Relaxed structures: I41md NbAs(001) on Fm-3m Co2FeAl(100)

5 cells of NbAs(001) on 4 of Co2FeAl(100), with [120] along [011]; the film is strained by +3.4% and +3.4% in the plane and −2.7% along its normal. The learned potential PET-MAD placed the film on the substrate, for up to three pairs of terminations. DFT then relaxed up to 6 Å on each side of the interface, with the rest of the substrate held and the rest of the film rigid, and the same atoms of each slab alone.

The interface (20 Al, 20 As, 40 Co, 20 Fe and 20 Nb atoms), relaxed in r2SCAN+rVV10:
120
Lattice="7.9814 0 0 0 7.9814 0 0 0 38.4" pbc="T T F"
Co 1.995 0 7.114
Co 5.986 0 7.114
Co 0 1.995 7.114
Co 3.991 1.995 7.114
Co 1.995 3.991 7.114
Co 5.986 3.991 7.114
Co 0 5.986 7.114
Co 3.991 5.986 7.114
Fe 0 0 8.525
Fe 3.991 0 8.525
Al 1.995 1.995 8.525
Al 5.986 1.995 8.525
Fe 0 3.991 8.525
Fe 3.991 3.991 8.525
Al 1.995 5.986 8.525
Al 5.986 5.986 8.525
Co 1.995 0 9.936
Co 5.986 0 9.936
Co 0 1.995 9.936
Co 3.991 1.995 9.936
Co 1.995 3.991 9.936
Co 5.986 3.991 9.936
Co 0 5.986 9.936
Co 3.991 5.986 9.936
Al 0 0 11.347
Al 3.991 0 11.347
Fe 1.995 1.995 11.347
Fe 5.986 1.995 11.347
Al 0 3.991 11.347
Al 3.991 3.991 11.347
Fe 1.995 5.986 11.347
Fe 5.986 5.986 11.347
Co 1.995 0 12.757
Co 5.986 0 12.757
Co 0 1.995 12.757
Co 3.991 1.995 12.757
Co 1.995 3.991 12.757
Co 5.986 3.991 12.757
Co 0 5.986 12.757
Co 3.991 5.986 12.757
Fe 0 0 14.168
Fe 3.991 0 14.168
Al 1.995 1.995 14.168
Al 5.986 1.995 14.168
Fe 0 3.991 14.168
Fe 3.991 3.991 14.168
Al 1.995 5.986 14.168
Al 5.986 5.986 14.168
Co 1.987 0.005 15.583
Co 5.975 0.005 15.597
Co 3.996 2.005 15.599
Co 7.977 1.985 15.599
Co 2.003 3.984 15.582
Co 5.998 3.986 15.596
Co 3.996 5.992 15.581
Co 7.975 5.981 15.581
Fe 1.994 5.986 16.933
Al 3.992 0.044 17.001
Al 7.935 0.004 17.006
Fe 1.995 1.992 16.997
Fe 5.988 1.997 17.046
Al 7.979 3.947 17.002
Al 4.039 3.987 17.001
Fe 5.986 5.987 16.996
Co 1.946 0.027 18.38
Co 2.042 3.958 18.368
Co 7.951 5.939 18.374
Co 4.016 6.034 18.37
Co 5.953 0.033 18.548
Co 6.023 3.965 18.547
Co 4.024 2.023 18.553
Co 7.952 1.967 18.561
Al 1.994 5.977 19.554
Al 2.001 1.998 19.834
Fe 0.128 4.03 19.838
Fe 3.948 4.104 19.805
Al 5.976 5.993 19.828
Fe 0.041 7.864 19.831
Fe 3.87 7.943 19.831
Al 5.988 2.005 20.119
Nb 0.396 1.301 21.968
Nb 3.598 2.764 21.971
Nb 6.719 4.416 21.974
Nb 5.266 7.618 21.971
Nb 2.008 6.027 22.084
As 2.814 0.413 22.791
As 1.187 3.655 22.79
As 4.369 5.22 22.789
As 7.62 6.823 22.785
As 5.988 2.029 22.854
Nb 6.803 0.429 24.766
Nb 2 2.032 24.76
Nb 5.179 3.633 24.768
Nb 0.4 5.228 24.763
Nb 3.602 6.816 24.764
As 4.393 1.233 25.675
As 7.59 2.83 25.675
As 2.792 4.425 25.672
As 5.992 6.022 25.668
As 1.208 7.62 25.672
Nb 2.798 0.436 27.6
Nb 5.991 2.032 27.6
Nb 1.202 3.629 27.6
Nb 4.395 5.225 27.6
Nb 7.587 6.821 27.6
As 0.404 1.232 28.53
As 3.596 2.828 28.53
As 6.789 4.425 28.53
As 2 6.021 28.53
As 5.193 7.617 28.53
Nb 4.396 1.232 30.5
Nb 7.588 2.829 30.5
Nb 2.799 4.425 30.5
Nb 5.992 6.021 30.5
Nb 1.203 7.617 30.5
As 6.788 0.432 31.39
As 1.999 2.028 31.39
As 5.192 3.624 31.39
As 0.403 5.221 31.39
As 3.595 6.817 31.39

The strained slab of I41md NbAs(001) alone (20 As and 20 Nb atoms), relaxed in r2SCAN+rVV10:
40
Lattice="7.9814 0 0 0 7.9814 0 0 0 22.4" pbc="T T F"
Nb 0.401 1.231 6.655
Nb 3.594 2.828 6.655
Nb 6.786 4.424 6.656
Nb 1.998 6.02 6.656
Nb 5.19 7.617 6.655
As 2.796 0.433 6.912
As 5.989 2.029 6.91
As 1.2 3.626 6.913
As 4.392 5.222 6.909
As 7.585 6.819 6.913
Nb 6.791 0.435 8.967
Nb 2.002 2.031 8.968
Nb 5.195 3.628 8.966
Nb 0.406 5.224 8.968
Nb 3.598 6.82 8.967
As 4.396 1.233 9.945
As 7.588 2.829 9.945
As 2.8 4.426 9.945
As 5.992 6.022 9.945
As 1.204 7.618 9.945
Nb 2.8 0.435 11.87
Nb 5.992 2.032 11.87
Nb 1.204 3.628 11.87
Nb 4.396 5.224 11.87
Nb 7.589 6.821 11.87
As 0.406 1.232 12.8
As 3.598 2.828 12.8
As 6.791 4.424 12.8
As 2.002 6.02 12.8
As 5.194 7.617 12.8
Nb 4.397 1.232 14.77
Nb 7.59 2.828 14.77
Nb 2.801 4.425 14.77
Nb 5.993 6.021 14.77
Nb 1.205 7.617 14.77
As 6.79 0.431 15.66
As 2.001 2.027 15.66
As 5.193 3.624 15.66
As 0.404 5.22 15.66
As 3.597 6.816 15.66

The interface (20 Al, 20 As, 40 Co, 20 Fe and 20 Nb atoms), relaxed in r2SCAN+rVV10:
120
Lattice="7.9814 0 0 0 7.9814 0 0 0 38.4" pbc="T T F"
Al 0 0 7.175
Al 3.991 0 7.175
Fe 1.995 1.995 7.175
Fe 5.986 1.995 7.175
Al 0 3.991 7.175
Al 3.991 3.991 7.175
Fe 1.995 5.986 7.175
Fe 5.986 5.986 7.175
Co 1.995 0 8.585
Co 5.986 0 8.585
Co 0 1.995 8.585
Co 3.991 1.995 8.585
Co 1.995 3.991 8.585
Co 5.986 3.991 8.585
Co 0 5.986 8.585
Co 3.991 5.986 8.585
Fe 0 0 9.996
Fe 3.991 0 9.996
Al 1.995 1.995 9.996
Al 5.986 1.995 9.996
Fe 0 3.991 9.996
Fe 3.991 3.991 9.996
Al 1.995 5.986 9.996
Al 5.986 5.986 9.996
Co 1.995 0 11.407
Co 5.986 0 11.407
Co 0 1.995 11.407
Co 3.991 1.995 11.407
Co 1.995 3.991 11.407
Co 5.986 3.991 11.407
Co 0 5.986 11.407
Co 3.991 5.986 11.407
Al 0 0 12.818
Al 3.991 0 12.818
Fe 1.995 1.995 12.818
Fe 5.986 1.995 12.818
Al 0 3.991 12.818
Al 3.991 3.991 12.818
Fe 1.995 5.986 12.818
Fe 5.986 5.986 12.818
Co 1.995 0 14.229
Co 5.986 0 14.229
Co 0 1.995 14.229
Co 3.991 1.995 14.229
Co 1.995 3.991 14.229
Co 5.986 3.991 14.229
Co 0 5.986 14.229
Co 3.991 5.986 14.229
Fe 7.969 0.011 15.645
Al 2.005 2.013 15.643
Al 5.991 1.974 15.649
Fe 0.008 3.991 15.635
Fe 4.004 3.983 15.648
Al 1.989 6.003 15.634
Al 5.964 5.977 15.637
Fe 3.98 7.98 15.656
Co 5.994 3.948 17.048
Co 7.953 6.015 17.011
Co 1.986 0.057 17.08
Co 0.018 1.99 17.07
Co 4.004 1.967 17.093
Co 2.057 4.014 17.062
Co 3.96 5.987 17.072
Co 5.942 7.954 17.087
Al 0.102 3.987 18.354
Fe 5.908 5.917 18.433
Fe 1.95 6.099 18.396
Al 7.92 0.053 18.497
Fe 5.991 1.908 18.55
Al 4.051 3.921 18.504
Al 3.933 0.001 18.607
Fe 2.056 2.044 18.558
Co 7.912 5.947 19.631
Co 6.183 3.929 19.778
Co 0.07 2.125 19.869
Co 2.033 4.273 19.92
Co 1.842 0.071 20.025
Co 3.82 5.868 19.954
Co 5.917 7.719 19.999
Co 4.078 2.001 20.118
Nb 6.709 1.32 21.719
Nb 1.895 2.615 21.676
Nb 5.146 4.404 21.748
Nb 0.358 5.983 21.735
Nb 3.659 7.677 21.683
As 2.747 5.171 22.421
As 5.99 6.828 22.54
As 1.128 0.334 22.55
As 4.344 2.059 22.614
As 7.56 3.62 22.572
Nb 5.169 0.405 24.508
Nb 0.347 2 24.517
Nb 3.504 3.625 24.492
Nb 6.73 5.2 24.526
Nb 1.974 6.767 24.481
As 2.747 1.2 25.414
As 5.931 2.81 25.423
As 1.144 4.398 25.411
As 4.343 5.996 25.406
As 7.554 7.587 25.419
Nb 1.151 0.405 27.347
Nb 4.344 2.001 27.347
Nb 7.537 3.597 27.347
Nb 2.748 5.193 27.347
Nb 5.94 6.79 27.347
As 6.739 1.201 28.277
As 1.95 2.797 28.277
As 5.142 4.393 28.277
As 0.353 5.989 28.277
As 3.546 7.586 28.277
Nb 2.749 1.201 30.247
Nb 5.941 2.797 30.247
Nb 1.152 4.393 30.247
Nb 4.345 5.99 30.247
Nb 7.538 7.586 30.247
As 5.141 0.4 31.138
As 0.352 1.996 31.138
As 3.545 3.593 31.138
As 6.737 5.189 31.138
As 1.948 6.785 31.138
